Relaxed crystal structures

Na4Sn4(C2O4)3F6 (P-1), relaxed in r2SCAN:
{"group": "P-1", "cell": {"a": 5.98, "b": 8.758, "c": 9.194, "alpha": 68.67, "beta": 81.22, "gamma": 83.03}, "sites": [["Na", "2i", 0.147, 0.258, 0.1294], ["Na", "2i", 0.282, 0.9501, 0.9294], ["Sn", "2i", 0.1514, 0.4277, 0.689], ["Sn", "2i", 0.1724, 0.8583, 0.3695], ["C", "2i", 0.4039, 0.5021, 0.221], ["C", "2i", 0.4041, 0.6041, 0.8391], ["C", "2i", 0.4161, 0.0773, 0.4832], ["O", "2i", 0.2055, 0.479, 0.2106], ["O", "2i", 0.2022, 0.5786, 0.8281], ["O", "2i", 0.2478, 0.0788, 0.4136], ["O", "2i", 0.457, 0.1896, 0.5254], ["O", "2i", 0.4636, 0.6025, 0.2739], ["O", "2i", 0.455, 0.7026, 0.8941], ["F", "2i", 0.0661, 0.9592, 0.7517], ["F", "2i", 0.1115, 0.2256, 0.8947], ["F", "2i", 0.3646, 0.9642, 0.157]]}

Na14F13 (Fm-3m), relaxed in r2SCAN:
{"group": "Fm-3m", "cell": {"a": 14.042}, "sites": [["Na", "4a", 0, 0, 0], ["Na", "24e", 0.1876, 0, 0], ["Na", "32f", 0.1667, 0.1667, 0.1667], ["Na", "4b", 0.5, 0.5, 0.5], ["Na", "48i", 0.5, 0.1666, 0.1666], ["F", "48h", 0, 0.1698, 0.1698], ["F", "24e", 0.3397, 0, 0], ["F", "32f", 0.3339, 0.3339, 0.3339]]}

Na13C4F12 (P4/mmm), relaxed in r2SCAN:
{"group": "P4/mmm", "cell": {"a": 4.619, "c": 37.971}, "sites": [["F", "1a", 0, 0, 0], ["F", "1c", 0.5, 0.5, 0], ["Na", "2f", 0, 0.5, 0], ["Na", "2g", 0, 0, 0.0604], ["Na", "2h", 0.5, 0.5, 0.0603], ["F", "4i", 0, 0.5, 0.0604], ["F", "2g", 0, 0, 0.1208], ["F", "2h", 0.5, 0.5, 0.1207], ["Na", "4i", 0, 0.5, 0.1207], ["Na", "2g", 0, 0, 0.1812], ["Na", "2h", 0.5, 0.5, 0.181], ["F", "4i", 0, 0.5, 0.1811], ["F", "2g", 0, 0, 0.2418], ["F", "2h", 0.5, 0.5, 0.2412], ["Na", "4i", 0, 0.5, 0.2415], ["Na", "2g", 0, 0, 0.3022], ["Na", "2h", 0.5, 0.5, 0.3013], ["F", "4i", 0, 0.5, 0.3021], ["F", "2h", 0.5, 0.5, 0.3588], ["Na", "4i", 0, 0.5, 0.3634], ["C", "2g", 0, 0, 0.382], ["C", "2g", 0, 0, 0.4147], ["C", "2g", 0, 0, 0.4502], ["C", "2g", 0, 0, 0.4825]]}

Sn3O2F2 (P-421c), relaxed in r2SCAN:
{"group": "P-42_1c", "cell": {"a": 7.339, "c": 11.429}, "sites": [["Sn", "4c", 0, 0, 0.2183], ["Sn", "8e", 0.2957, 0.1712, 0.0084], ["O", "8e", 0.0631, 0.1988, 0.9066], ["F", "8e", 0.1001, 0.2751, 0.1391]]}

SnO (Fm-3), relaxed in r2SCAN:
{"group": "Fm-3", "cell": {"a": 14.807}, "sites": [["Sn", "48h", 0, 0.2111, 0.1072], ["O", "48h", 0, 0.0887, 0.1741]]}
